Relaxed structures from a DFT study of these cases:
- tricarbonyl(trimethylenemethane)ruthenium adsorbed on a full inhibitor layer of acetic acid (bound by AcOH + OH* → C2H3O2* + H2O; 3.8 per nm²) on a disordered RuO2 layer on Ru(0001), with 3.8 OH per nm² (a model of ruthenium's native oxide)
- the reaction Ru(tmm)(CO)3 → Ru(tmm)(CO)2* + CO (Ru(tmm)(CO)3 = tricarbonyl(trimethylenemethane)ruthenium) at a full inhibitor layer of acetic acid (bound by AcOH + OH* → C2H3O2* + H2O; 3.8 per nm²) on a disordered RuO2 layer on Ru(0001), with 3.8 OH per nm² (a model of ruthenium's native oxide)
- the reaction [C2H3O2]* + Ru(tmm)(CO)3 → [C2H3O2]Ru(tmm)(CO)2* + CO (Ru(tmm)(CO)3 = tricarbonyl(trimethylenemethane)ruthenium) at a full inhibitor layer of acetic acid (bound by AcOH + OH* → C2H3O2* + H2O; 3.8 per nm²) on a disordered RuO2 layer on Ru(0001), with 3.8 OH per nm² (a model of ruthenium's native oxide)
- tricarbonyl(trimethylenemethane)ruthenium adsorbed on a full inhibitor layer of acetic acid (bound by AcOH + OH* → C2H3O2* + H2O; 3.8 per nm²), less one molecule per cell, on a disordered RuO2 layer on Ru(0001), with 3.8 OH per nm² (a model of ruthenium's native oxide)
- the reaction O-H* + Ru(tmm)(CO)3 → O-Ru(CO)3(tmm·H)* (Ru(tmm)(CO)3 = tricarbonyl(trimethylenemethane)ruthenium) at a full inhibitor layer of acetic acid (bound by AcOH + OH* → C2H3O2* + H2O; 3.8 per nm²), less one molecule per cell, on a disordered RuO2 layer on Ru(0001), with 3.8 OH per nm² (a model of ruthenium's native oxide)
- the reaction Ru(tmm)(CO)3 → Ru(tmm)(CO)2* + CO (Ru(tmm)(CO)3 = tricarbonyl(trimethylenemethane)ruthenium) at a full inhibitor layer of acetic acid (bound by AcOH + OH* → C2H3O2* + H2O; 3.8 per nm²), less one molecule per cell, on a disordered RuO2 layer on Ru(0001), with 3.8 OH per nm² (a model of ruthenium's native oxide)
- the reaction [C2H3O2]* + Ru(tmm)(CO)3 → [C2H3O2]Ru(tmm)(CO)2* + CO (Ru(tmm)(CO)3 = tricarbonyl(trimethylenemethane)ruthenium) at a full inhibitor layer of acetic acid (bound by AcOH + OH* → C2H3O2* + H2O; 3.8 per nm²), less one molecule per cell, on a disordered RuO2 layer on Ru(0001), with 3.8 OH per nm² (a model of ruthenium's native oxide)

They can include metastable forms and reference structures, such as a clean host or a free molecule. Learned potentials proposed many of the starting structures, and made any amorphous part.

A slab (C17H22O43Ru92, net moment 2.6 μB), relaxed in r2SCAN+rVV10 with the first 25 atoms held:
174
Lattice="13.485 0 0 -6.7425 11.6784 0 0 0 27.5" pbc="T T F"
Ru 1.348 0.779 6
Ru 4.045 0.779 6
Ru 6.742 0.779 6
Ru 9.439 0.779 6
Ru 12.136 0.779 6
Ru 0 3.114 6
Ru 2.697 3.114 6
Ru 5.394 3.114 6
Ru 8.091 3.114 6
Ru 10.788 3.114 6
Ru -1.349 5.45 6
Ru 1.348 5.45 6
Ru 4.045 5.45 6
Ru 6.742 5.45 6
Ru 9.439 5.45 6
Ru -2.697 7.786 6
Ru 0 7.786 6
Ru 2.697 7.786 6
Ru 5.394 7.786 6
Ru 8.091 7.786 6
Ru -4.046 10.121 6
Ru -1.349 10.121 6
Ru 1.348 10.121 6
Ru 4.045 10.121 6
Ru 6.742 10.121 6
Ru 5.38 1.564 8.032
Ru 1.353 3.893 8.026
Ru 6.75 3.851 8.035
Ru 9.421 3.866 8.018
Ru -2.667 6.236 8.011
Ru -0.013 6.243 8.028
Ru 2.722 6.245 8.048
Ru 5.385 6.238 8.031
Ru 8.095 6.266 8.007
Ru -4.047 8.545 8.028
Ru 6.738 8.548 8.026
Ru -5.373 10.914 8.037
Ru -2.699 10.897 8.04
Ru 0.004 1.54 8.058
Ru 8.104 1.547 8.087
Ru 10.77 1.538 8.081
Ru 2.686 1.559 8.091
Ru -1.359 3.898 8.053
Ru 4.056 3.89 8.063
Ru -1.34 8.576 8.071
Ru 1.355 8.576 8.054
Ru 4.074 8.583 8.09
Ru -0.016 10.875 8.075
Ru 2.705 10.887 8.092
Ru 5.383 10.916 8.052
Ru 6.791 5.42 9.979
Ru 9.463 5.45 9.976
Ru 1.345 5.52 10.028
Ru 6.794 10.233 10.032
Ru 6.681 0.748 10.106
Ru 5.447 3.068 10.145
Ru 10.742 3.097 10.065
Ru -0.026 3.188 10.058
Ru 4.091 5.452 10.12
Ru -2.702 7.765 10.094
Ru 0.005 7.788 10.146
Ru 2.773 7.777 10.145
Ru -4.034 10.103 10.071
Ru 1.293 0.822 10.2
Ru 9.42 0.841 10.243
Ru 4.054 0.859 10.173
Ru 12.154 0.858 10.193
Ru 8.084 3.006 10.198
Ru 2.645 3.155 10.16
Ru -1.305 5.455 10.158
Ru 5.416 7.68 10.203
Ru 8.168 7.808 10.158
Ru 1.232 10.033 10.181
Ru -1.36 10.104 10.217
Ru 4.221 10.045 10.261
O 2.616 10.717 11.405
O -0.595 4.234 11.748
O 6.98 5.13 11.861
O 9.619 5.172 11.856
O 8.918 2.02 12.004
O 1.23 5.968 12.024
O -2.534 10.065 11.997
O 6.57 0.655 12.055
O 4.063 1.229 12.122
O 2.217 3.345 12.068
O 2.997 7.787 12.14
O 1.212 1.037 12.193
O 11.925 1.167 12.187
O 4.069 5.213 12.242
O 5.587 7.405 12.216
O 8.429 7.69 12.225
O 5.012 9.974 12.152
Ru -3.994 11.495 12.234
Ru 6.747 8.934 12.269
Ru 6.445 11.393 12.268
Ru 4.091 3.16 12.421
Ru 7.001 2.483 12.664
Ru -2.114 5.485 12.715
Ru -0.191 7.371 12.673
Ru -2.95 8.093 12.659
O -5.462 10.31 12.715
Ru 1.807 9.276 12.758
Ru -0.665 10.5 12.751
Ru 0.836 4.372 13.122
Ru 8.27 5.829 13.117
Ru 5.788 5.746 13.22
O 11.038 3.588 13.272
Ru 2.698 6.275 13.281
O 5.657 3.646 13.42
O -1.305 8.672 13.52
O 8.198 3.913 13.604
O -0.492 5.731 13.818
O -3.372 6.518 13.784
O 0.828 10.48 13.789
Ru 9.533 2.565 13.945
O 0.138 2.832 13.91
Ru 11.941 2.023 13.996
O 1.282 7.751 13.99
H 4.013 8.952 14.108
H 3.407 10.63 14.235
O -3.718 11.382 14.277
C 3.172 9.574 14.384
O 6.221 11.674 14.354
O 10.402 0.997 14.546
O 7.713 1.655 14.53
O 3.417 2.83 14.511
O 7.107 6.433 14.458
O 4.359 6.456 14.483
O -1.472 11.356 14.473
O 6.293 9.445 14.582
O 2.19 4.703 14.707
H 4.66 7.354 14.682
C -2.639 11.47 14.93
C 6.111 10.582 15.052
C 2.968 3.757 15.185
C 7.131 1.901 15.714
H 1.278 10.986 15.743
O 5.99 2.278 15.816
O 9.82 3.448 15.765
C 2.682 9.354 15.762
O -1.545 2.73 15.949
C -1.082 8.485 15.968
Ru 0.817 8.067 16.136
H 3.655 7.43 16.174
O -2.183 8.68 16.195
C 1.695 10.188 16.333
C 3.951 0.062 16.399
C 10.922 3.335 16.383
C 0.477 6.182 16.367
H 3.684 1.111 16.511
C 5.752 10.781 16.492
H 4.774 11.267 16.538
C 3.25 3.858 16.649
C 3.015 8.21 16.553
H 8.946 1.206 16.708
O 0.214 5.144 16.758
H -3.597 11.123 16.795
C 7.971 1.625 16.939
H 4.176 3.338 16.879
H 3.302 4.908 16.935
H 6.472 11.463 16.948
H -1.859 11.554 16.926
H 5.732 9.831 17.019
H 2.414 3.408 17.191
H 1.698 10.327 17.409
H 8.085 2.568 17.473
H 7.407 0.946 17.58
H -2.691 5.03 17.647
H 3.076 8.348 17.628
C 10.984 3.959 17.744
C 0.576 8.247 17.95
H -1.533 3.79 18.202
H 10.189 3.543 18.364
O 0.436 8.36 19.082

A slab (C17H22O43Ru92, net moment 2.3 μB), relaxed in r2SCAN+rVV10 with the first 25 atoms held:
174
Lattice="13.485 0 0 -6.7425 11.6784 0 0 0 27.5" pbc="T T F"
Ru 1.348 0.779 6
Ru 4.045 0.779 6
Ru 6.742 0.779 6
Ru 9.439 0.779 6
Ru 12.136 0.779 6
Ru 0 3.114 6
Ru 2.697 3.114 6
Ru 5.394 3.114 6
Ru 8.091 3.114 6
Ru 10.788 3.114 6
Ru -1.349 5.45 6
Ru 1.348 5.45 6
Ru 4.045 5.45 6
Ru 6.742 5.45 6
Ru 9.439 5.45 6
Ru -2.697 7.786 6
Ru 0 7.786 6
Ru 2.697 7.786 6
Ru 5.394 7.786 6
Ru 8.091 7.786 6
Ru -4.046 10.121 6
Ru -1.349 10.121 6
Ru 1.348 10.121 6
Ru 4.045 10.121 6
Ru 6.742 10.121 6
Ru 5.382 1.562 8.04
Ru -1.354 3.898 8.044
Ru 1.354 3.894 8.032
Ru 6.743 3.853 8.033
Ru 9.418 3.867 8.024
Ru -2.668 6.239 8.016
Ru -0.015 6.243 8.036
Ru 2.721 6.24 8.045
Ru 5.385 6.237 8.031
Ru 8.094 6.261 8.009
Ru -4.041 8.545 8.028
Ru 6.739 8.549 8.021
Ru 1.353 8.573 8.039
Ru -5.375 10.915 8.032
Ru -2.697 10.904 8.049
Ru 0.01 1.546 8.058
Ru 10.787 1.54 8.061
Ru 2.694 1.564 8.096
Ru 8.101 1.555 8.086
Ru 4.053 3.892 8.066
Ru -1.344 8.581 8.072
Ru 4.079 8.587 8.085
Ru -0.022 10.879 8.068
Ru 2.698 10.877 8.088
Ru 5.384 10.919 8.051
Ru 6.786 5.417 9.99
Ru 1.346 5.523 10.033
Ru 9.452 5.459 9.985
Ru 6.789 10.245 10.036
Ru 6.689 0.749 10.112
Ru 10.707 3.061 10.071
Ru -0.036 3.188 10.06
Ru 4.091 5.452 10.122
Ru -2.697 7.773 10.109
Ru -0.001 7.786 10.128
Ru 2.778 7.775 10.126
Ru 8.17 7.799 10.144
Ru -4.049 10.11 10.065
Ru 1.323 0.816 10.183
Ru 9.456 0.846 10.188
Ru 4.06 0.879 10.195
Ru 12.189 0.859 10.192
Ru 8.081 3.007 10.248
Ru 5.471 3.06 10.16
Ru 2.641 3.163 10.177
Ru -1.311 5.453 10.171
Ru 5.412 7.687 10.196
Ru 1.234 10.028 10.157
Ru -1.363 10.104 10.24
Ru 4.219 10.057 10.262
O 2.603 10.749 11.367
O 9.487 2.333 11.686
O -0.664 4.222 11.756
O 6.881 5.169 11.888
O 9.563 5.162 11.864
O 1.258 5.992 12.018
O -2.462 10.108 12.03
O 6.642 0.696 12.075
O 4.046 1.246 12.138
O 2.206 3.361 12.084
O 3.024 7.815 12.118
O 1.227 1.011 12.181
O 12.009 1.231 12.155
O 4.074 5.235 12.24
O 5.565 7.441 12.191
O 8.421 7.697 12.204
Ru 6.748 8.938 12.229
O 5.002 9.979 12.195
Ru 6.437 11.392 12.295
Ru -3.978 11.484 12.254
Ru 4.096 3.21 12.478
Ru 1.775 9.253 12.615
Ru 6.782 2.563 12.703
Ru -2.154 5.484 12.686
Ru -0.186 7.401 12.671
Ru -2.943 8.134 12.661
O -5.475 10.292 12.732
Ru -0.605 10.509 12.793
Ru 0.779 4.4 13.099
Ru 8.224 5.839 13.1
Ru 5.718 5.848 13.286
Ru 2.741 6.324 13.306
O -1.298 8.677 13.547
O 5.601 3.797 13.57
O 8.127 3.895 13.573
O 11.006 3.792 13.656
O -3.399 6.546 13.744
Ru 9.512 2.544 13.789
O -0.523 5.766 13.766
O 1.331 7.744 13.841
O 0.952 10.437 13.778
Ru 11.91 2.068 13.995
O 0.108 2.895 13.962
O 10.381 0.929 14.225
O 7.743 1.509 14.24
O 12.994 0.25 14.34
O -3.683 11.347 14.302
O 7.108 6.548 14.447
H 3.743 8.696 14.394
O 3.326 2.833 14.504
O 4.339 6.543 14.516
O -1.432 11.406 14.455
O 2.144 4.754 14.702
C -2.597 11.454 14.939
C 2.547 3.577 15.113
H 2.425 9.675 15.093
O 6.612 9.869 15.091
C 3.444 9.321 15.239
H 4.101 10.184 15.254
C 6.491 11.064 15.306
C 7.316 1.466 15.525
O 9.539 3.041 15.775
O 6.395 2.133 15.914
H 9.066 0.317 16.027
O 11.748 2.651 15.969
H 1.899 7.172 16.066
H 0.862 2.966 16.177
H 0.774 11.182 16.227
C 8.04 0.454 16.362
C 10.635 3.066 16.408
C 1.915 3.157 16.4
C -2.686 11.663 16.422
C 3.475 8.576 16.532
H 0.519 0.865 16.632
H 4.511 0.95 16.653
Ru 4.692 6.659 16.692
C 6.665 6.755 16.726
C 6.61 11.673 16.675
H 2.394 2.27 16.803
C 4.629 4.75 16.78
C 2.617 7.467 16.823
H -3.721 11.624 16.753
H -2.1 10.893 16.925
H 12.373 0.35 17.003
H 1.951 3.98 17.113
O 7.731 6.882 17.108
H 5.283 9.556 17.1
O 4.65 3.68 17.175
H 7.987 0.75 17.408
C 4.514 8.869 17.418
H 7 10.941 17.379
H 10.712 4.733 17.682
C 10.602 3.651 17.785
H 2.29 7.323 17.847
H 9.642 3.454 18.257
H 11.426 3.272 18.385
C 4.74 6.498 18.527
H 4.395 8.745 18.488
O 4.737 6.339 19.662

A slab (C16H22O42Ru92, net moment 1.8 μB), relaxed in r2SCAN+rVV10 with the first 25 atoms held:
172
Lattice="13.485 0 0 -6.7425 11.6784 0 0 0 27.5" pbc="T T F"
Ru 1.348 0.779 6
Ru 4.045 0.779 6
Ru 6.742 0.779 6
Ru 9.439 0.779 6
Ru 12.136 0.779 6
Ru 0 3.114 6
Ru 2.697 3.114 6
Ru 5.394 3.114 6
Ru 8.091 3.114 6
Ru 10.788 3.114 6
Ru -1.349 5.45 6
Ru 1.348 5.45 6
Ru 4.045 5.45 6
Ru 6.742 5.45 6
Ru 9.439 5.45 6
Ru -2.697 7.786 6
Ru 0 7.786 6
Ru 2.697 7.786 6
Ru 5.394 7.786 6
Ru 8.091 7.786 6
Ru -4.046 10.121 6
Ru -1.349 10.121 6
Ru 1.348 10.121 6
Ru 4.045 10.121 6
Ru 6.742 10.121 6
Ru 5.382 1.564 8.037
Ru 1.353 3.89 8.024
Ru 6.75 3.851 8.036
Ru 9.421 3.866 8.018
Ru -2.669 6.24 8.013
Ru -0.015 6.244 8.024
Ru 2.723 6.245 8.044
Ru 5.385 6.24 8.032
Ru 8.095 6.267 8.009
Ru -4.047 8.543 8.029
Ru 6.738 8.546 8.026
Ru 1.354 8.579 8.048
Ru -5.377 10.915 8.031
Ru -2.698 10.899 8.039
Ru 0.007 1.538 8.06
Ru 8.101 1.547 8.092
Ru 10.77 1.54 8.081
Ru 2.686 1.555 8.092
Ru -1.361 3.898 8.051
Ru 4.056 3.888 8.064
Ru -1.341 8.578 8.075
Ru 4.075 8.583 8.09
Ru -0.021 10.879 8.076
Ru 2.704 10.89 8.091
Ru 5.379 10.916 8.051
Ru 6.789 5.421 9.982
Ru 1.343 5.519 10.017
Ru 9.459 5.451 9.978
Ru 6.79 10.223 10.026
Ru 6.684 0.743 10.123
Ru 5.453 3.067 10.148
Ru 10.746 3.099 10.066
Ru -0.027 3.189 10.055
Ru -1.31 5.458 10.149
Ru 4.09 5.451 10.118
Ru -2.7 7.77 10.103
Ru 0.007 7.793 10.139
Ru 2.772 7.774 10.143
Ru -4.042 10.113 10.06
Ru 1.298 0.81 10.214
Ru 9.421 0.845 10.248
Ru 4.057 0.858 10.184
Ru 12.151 0.858 10.19
Ru 8.081 3.007 10.202
Ru 2.643 3.152 10.16
Ru 5.418 7.686 10.206
Ru 8.168 7.814 10.163
Ru 1.237 10.044 10.167
Ru -1.368 10.1 10.227
Ru 4.216 10.048 10.258
O 2.616 10.721 11.404
O -0.613 4.234 11.737
O 6.962 5.163 11.867
O 9.594 5.187 11.86
O 8.912 2.019 12.01
O 1.21 5.967 12.002
O -2.499 10.051 12.029
O 6.59 0.623 12.086
O 4.073 1.231 12.135
O 2.211 3.351 12.063
O 3.009 7.76 12.125
O 5.024 9.987 12.142
O 1.237 1.036 12.203
O 11.938 1.168 12.181
O 4.069 5.208 12.239
O 5.581 7.412 12.231
O 8.436 7.693 12.236
Ru -3.97 11.485 12.238
Ru 6.749 8.934 12.273
Ru 6.466 11.399 12.259
Ru 4.083 3.166 12.43
Ru -0.231 7.366 12.64
Ru 6.999 2.472 12.667
Ru -2.136 5.487 12.714
Ru -2.947 8.09 12.698
Ru 1.788 9.243 12.696
O -5.447 10.306 12.706
Ru -0.664 10.481 12.799
Ru 0.806 4.379 13.107
Ru 8.254 5.837 13.132
O 11.021 3.577 13.235
Ru 5.773 5.753 13.237
Ru 2.683 6.248 13.267
O 5.662 3.647 13.412
O 8.189 3.918 13.601
O -1.295 8.652 13.609
O -0.51 5.721 13.795
O -3.39 6.506 13.803
O 0.13 2.83 13.901
O 1.274 7.718 13.897
O 0.797 10.347 13.894
Ru 11.933 2.028 13.984
Ru 9.524 2.574 13.952
H 3.974 8.795 14.047
H 3.552 10.534 14.076
C 3.214 9.524 14.299
O -3.726 11.369 14.285
O 6.217 11.647 14.345
O 10.4 1.002 14.535
O 3.399 2.859 14.476
O 4.313 6.383 14.515
O 7.095 6.431 14.48
O 6.319 9.413 14.54
O -1.483 11.293 14.533
O 7.697 1.68 14.566
O 2.127 4.711 14.73
H 4.575 7.237 14.884
C 6.14 10.545 15.028
C -2.662 11.4 14.965
C 2.766 3.653 15.175
C 7.047 1.934 15.714
O 5.873 2.212 15.742
Ru 0.475 8.487 15.691
C 2.661 9.429 15.667
H 2.14 11.482 15.677
O 9.83 3.453 15.77
O -1.538 2.726 15.941
H 2.806 7.254 16.004
C -0.22 6.877 16.23
C 2.158 10.564 16.241
C 10.925 3.31 16.396
C 2.408 8.183 16.403
C 5.838 10.716 16.484
C -2.838 11.526 16.451
C 2.624 3.415 16.641
H 4.933 11.317 16.587
H 2.95 0.317 16.674
O -0.581 5.909 16.736
H 1.641 2.959 16.8
H 4.729 0.417 16.874
H 8.859 1.489 16.861
H -2.833 10.52 16.879
H 6.657 11.272 16.946
C 7.831 1.804 16.998
H 3.412 2.754 16.991
H 5.719 9.752 16.97
H 2.634 4.366 17.171
C -0.188 9.191 17.255
H 1.866 10.585 17.284
H 7.813 2.778 17.488
H 2.494 8.249 17.484
H 7.301 1.096 17.636
C 10.962 3.823 17.801
H 10.499 4.807 17.843
H -1.503 3.865 18.169
O -0.581 9.601 18.258
H 10.371 3.147 18.424

A slab (C17H22O43Ru92, net moment 2.8 μB), relaxed in r2SCAN+rVV10 with the first 25 atoms held:
174
Lattice="13.485 0 0 -6.7425 11.6784 0 0 0 27.5" pbc="T T F"
Ru 1.348 0.779 6
Ru 4.045 0.779 6
Ru 6.742 0.779 6
Ru 9.439 0.779 6
Ru 12.136 0.779 6
Ru 0 3.114 6
Ru 2.697 3.114 6
Ru 5.394 3.114 6
Ru 8.091 3.114 6
Ru 10.788 3.114 6
Ru -1.349 5.45 6
Ru 1.348 5.45 6
Ru 4.045 5.45 6
Ru 6.742 5.45 6
Ru 9.439 5.45 6
Ru -2.697 7.786 6
Ru 0 7.786 6
Ru 2.697 7.786 6
Ru 5.394 7.786 6
Ru 8.091 7.786 6
Ru -4.046 10.121 6
Ru -1.349 10.121 6
Ru 1.348 10.121 6
Ru 4.045 10.121 6
Ru 6.742 10.121 6
Ru 5.379 1.563 8.036
Ru -1.357 3.897 8.049
Ru 1.357 3.891 8.026
Ru 6.747 3.858 8.036
Ru 9.421 3.874 8.018
Ru -2.67 6.24 8.015
Ru -0.016 6.244 8.032
Ru 2.723 6.238 8.041
Ru 5.387 6.236 8.035
Ru 8.092 6.266 8.016
Ru -4.045 8.544 8.033
Ru 6.739 8.548 8.023
Ru 1.354 8.57 8.042
Ru -5.377 10.914 8.032
Ru -2.697 10.901 8.049
Ru 5.381 10.916 8.047
Ru 0.011 1.54 8.06
Ru 8.102 1.549 8.084
Ru 10.772 1.54 8.071
Ru 2.687 1.556 8.094
Ru 4.055 3.889 8.067
Ru -1.343 8.58 8.078
Ru 4.077 8.584 8.081
Ru -0.022 10.878 8.07
Ru 2.7 10.888 8.099
Ru 6.787 5.42 9.999
Ru 1.343 5.518 10.021
Ru 9.456 5.453 9.989
Ru 6.787 10.231 10.03
Ru 6.69 0.749 10.109
Ru 5.452 3.068 10.15
Ru 10.741 3.098 10.055
Ru -0.025 3.187 10.055
Ru 4.093 5.451 10.124
Ru -2.697 7.774 10.116
Ru -0.001 7.785 10.133
Ru 2.779 7.77 10.12
Ru -4.046 10.113 10.066
Ru 1.311 0.805 10.213
Ru 4.054 0.865 10.192
Ru 9.426 0.86 10.229
Ru 12.162 0.86 10.178
Ru 8.084 3.017 10.189
Ru 2.645 3.154 10.171
Ru -1.31 5.45 10.159
Ru 5.422 7.688 10.195
Ru 8.165 7.814 10.167
Ru 1.232 10.023 10.159
Ru -1.364 10.098 10.243
Ru 4.218 10.054 10.246
O 2.605 10.737 11.364
O -0.662 4.207 11.747
O 6.943 5.132 11.902
O 9.582 5.132 11.87
O 8.962 2.112 11.952
O 1.203 5.963 11.995
O -2.423 10.123 12.044
O 6.632 0.67 12.061
O 4.077 1.238 12.143
O 11.951 1.208 12.145
O 2.218 3.352 12.078
O 3.019 7.783 12.114
O 4.992 10.011 12.149
O 1.248 1.028 12.205
O 5.58 7.423 12.202
O 8.41 7.711 12.228
O 4.089 5.214 12.251
Ru 6.727 8.955 12.277
Ru 6.462 11.416 12.257
Ru -3.957 11.481 12.26
Ru 4.096 3.177 12.455
Ru 1.789 9.232 12.628
Ru 7.012 2.546 12.653
Ru -2.149 5.467 12.702
Ru -0.203 7.395 12.683
Ru -2.923 8.141 12.675
O -5.466 10.315 12.738
Ru -0.565 10.524 12.821
Ru 0.78 4.385 13.101
Ru 8.25 5.85 13.134
Ru 5.765 5.806 13.257
Ru 2.679 6.274 13.26
O 5.652 3.641 13.473
O 11.04 3.721 13.611
O -1.285 8.686 13.569
O 8.194 3.927 13.659
O -3.381 6.554 13.749
O -0.523 5.747 13.777
O 1.336 7.72 13.839
O 0.995 10.403 13.815
O 0.118 2.827 13.903
Ru 11.921 2.01 13.997
Ru 9.53 2.544 13.956
O 12.921 0.01 14.326
O -3.633 11.314 14.31
O 10.371 0.914 14.365
O 7.704 1.535 14.398
O 3.371 2.837 14.509
O 7.104 6.503 14.467
O 4.285 6.556 14.455
O 6.127 9.457 14.526
O -1.386 11.474 14.458
O 2.142 4.731 14.692
H 4.451 7.472 14.728
C -2.553 11.467 14.944
C 5.944 10.592 14.997
C 2.568 3.559 15.112
C 7.308 1.719 15.658
O 9.751 3.12 15.906
O 11.929 2.584 15.959
O 6.661 2.703 15.989
C 2.8 8.773 15.98
H 0.825 11.344 16.073
H 0.856 3.109 16.236
H 4.442 11.188 16.342
C 1.938 3.124 16.391
H 4.368 4.688 16.439
C 5.457 10.786 16.396
C -2.638 11.665 16.429
C 10.888 3.094 16.469
C 7.737 0.619 16.571
H 8.811 0.713 16.748
H 4.554 0.951 16.675
H 2.285 2.136 16.678
O 2.002 8.95 16.755
H -3.669 11.624 16.77
H 5.464 9.846 16.94
H -2.048 10.891 16.922
H 6.072 11.534 16.898
O 8.757 5.91 17.042
H 5.166 6.2 17.099
H 2.156 3.856 17.17
C 4.919 5.156 17.244
C 7.991 5.088 17.293
H 7.209 0.683 17.519
H -2.385 4.797 17.672
C 11.025 3.717 17.818
Ru 6.658 3.884 17.875
H 4.069 2.694 17.972
H -1.561 3.356 18.31
H 10.143 3.528 18.424
C 4.863 4.625 18.563
C 4.681 3.214 18.697
C 7.749 2.833 18.97
H 6.152 6.2 19.341
C 5.886 5.154 19.437
O 8.378 2.246 19.744
H 4.723 2.775 19.686
H 5.971 4.746 20.437

A slab (C16H22O42Ru92, net moment 2.8 μB), relaxed in r2SCAN+rVV10 with the first 25 atoms held:
172
Lattice="13.485 0 0 -6.7425 11.6784 0 0 0 27.5" pbc="T T F"
Ru 1.348 0.779 6
Ru 4.045 0.779 6
Ru 6.742 0.779 6
Ru 9.439 0.779 6
Ru 12.136 0.779 6
Ru 0 3.114 6
Ru 2.697 3.114 6
Ru 5.394 3.114 6
Ru 8.091 3.114 6
Ru 10.788 3.114 6
Ru -1.349 5.45 6
Ru 1.348 5.45 6
Ru 4.045 5.45 6
Ru 6.742 5.45 6
Ru 9.439 5.45 6
Ru -2.697 7.786 6
Ru 0 7.786 6
Ru 2.697 7.786 6
Ru 5.394 7.786 6
Ru 8.091 7.786 6
Ru -4.046 10.121 6
Ru -1.349 10.121 6
Ru 1.348 10.121 6
Ru 4.045 10.121 6
Ru 6.742 10.121 6
Ru 5.379 1.563 8.036
Ru -1.358 3.897 8.049
Ru 1.357 3.891 8.027
Ru 6.746 3.859 8.036
Ru 9.421 3.874 8.018
Ru -2.67 6.239 8.016
Ru -0.016 6.244 8.033
Ru 2.723 6.238 8.041
Ru 5.387 6.236 8.035
Ru 8.092 6.267 8.016
Ru -4.045 8.543 8.033
Ru 6.74 8.548 8.024
Ru 1.353 8.569 8.042
Ru -5.377 10.914 8.032
Ru -2.697 10.901 8.049
Ru 5.382 10.917 8.045
Ru 0.012 1.54 8.061
Ru 8.102 1.55 8.083
Ru 10.772 1.54 8.071
Ru 2.687 1.556 8.094
Ru 4.055 3.889 8.067
Ru -1.342 8.58 8.078
Ru 4.077 8.584 8.08
Ru -0.023 10.878 8.069
Ru 2.7 10.888 8.098
Ru 6.787 5.419 10
Ru 1.344 5.517 10.023
Ru 9.456 5.452 9.99
Ru 6.786 10.232 10.028
Ru 6.69 0.749 10.107
Ru 5.453 3.067 10.149
Ru 10.742 3.098 10.055
Ru -0.025 3.188 10.055
Ru 4.093 5.45 10.125
Ru -2.697 7.775 10.116
Ru 0 7.785 10.136
Ru 2.779 7.77 10.12
Ru -4.047 10.113 10.066
Ru 1.312 0.804 10.218
Ru 4.053 0.865 10.192
Ru 9.426 0.861 10.228
Ru 12.162 0.859 10.178
Ru 8.084 3.017 10.189
Ru 2.645 3.153 10.172
Ru -1.309 5.45 10.16
Ru 5.423 7.687 10.193
Ru 8.166 7.813 10.168
Ru 1.232 10.023 10.157
Ru -1.364 10.098 10.244
Ru 4.217 10.055 10.241
O 2.605 10.739 11.362
O -0.66 4.205 11.749
O 8.96 2.114 11.948
O 6.944 5.126 11.903
O 9.586 5.129 11.87
O 1.209 5.959 12
O -2.42 10.124 12.044
O 6.63 0.671 12.061
O 4.078 1.237 12.142
O 11.955 1.206 12.144
O 2.218 3.351 12.079
O 3.023 7.787 12.113
O 4.993 10.013 12.14
O 1.251 1.028 12.212
O 5.581 7.42 12.199
O 8.407 7.709 12.229
O 4.091 5.213 12.253
Ru 6.726 8.951 12.276
Ru 6.467 11.415 12.255
Ru -3.955 11.478 12.262
Ru 4.096 3.176 12.456
Ru 1.787 9.233 12.625
Ru 7.01 2.547 12.652
Ru -2.145 5.466 12.703
Ru -0.194 7.392 12.691
Ru -2.919 8.14 12.674
O -5.465 10.311 12.741
Ru -0.563 10.528 12.82
Ru 0.782 4.379 13.103
Ru 8.251 5.848 13.134
Ru 5.766 5.802 13.258
Ru 2.685 6.28 13.261
O 5.651 3.639 13.476
O 11.044 3.719 13.615
O -1.281 8.685 13.566
O 8.193 3.926 13.66
O -3.379 6.554 13.747
O -0.518 5.743 13.779
O 1.351 7.726 13.843
O 0.998 10.405 13.811
O 0.115 2.819 13.903
Ru 11.918 2.002 13.992
Ru 9.528 2.545 13.953
O 10.361 0.911 14.349
O -3.629 11.309 14.308
O 6.144 11.636 14.334
O 7.706 1.531 14.392
O 3.372 2.831 14.508
O 7.106 6.496 14.469
O 4.295 6.582 14.461
O 6.07 9.4 14.476
O -1.382 11.472 14.462
O 2.151 4.73 14.689
H 4.518 7.502 14.672
C 5.828 10.529 14.945
C -2.551 11.463 14.946
C 2.57 3.556 15.109
C 7.312 1.703 15.654
O 9.751 3.12 15.902
O 11.924 2.568 15.958
O 6.648 2.674 15.989
H 4.065 10.723 16.057
H 0.938 11.336 16.057
H 0.853 3.104 16.223
C 5.137 10.66 16.264
C 1.934 3.122 16.385
H 4.361 4.657 16.44
C -2.642 11.656 16.43
C 10.886 3.086 16.467
C 7.769 0.615 16.568
H 4.553 0.939 16.682
H 2.279 2.135 16.676
H 8.826 0.777 16.797
H -3.675 11.618 16.766
H 5.431 11.581 16.765
H 5.335 9.788 16.883
H -2.058 10.877 16.923
O 8.738 5.891 17.054
H 5.145 6.172 17.107
H 2.144 3.856 17.164
C 4.905 5.127 17.249
C 7.971 5.067 17.296
H 7.199 0.639 17.495
H -2.347 4.787 17.66
C 11.028 3.71 17.815
Ru 6.642 3.854 17.874
H 4.05 2.664 17.971
H -1.569 3.33 18.313
H 10.139 3.547 18.417
C 4.847 4.591 18.566
C 4.667 3.179 18.695
C 7.74 2.802 18.964
C 5.866 5.119 19.442
H 6.131 6.166 19.35
O 8.383 2.225 19.734
H 4.711 2.738 19.683
H 5.954 4.705 20.44
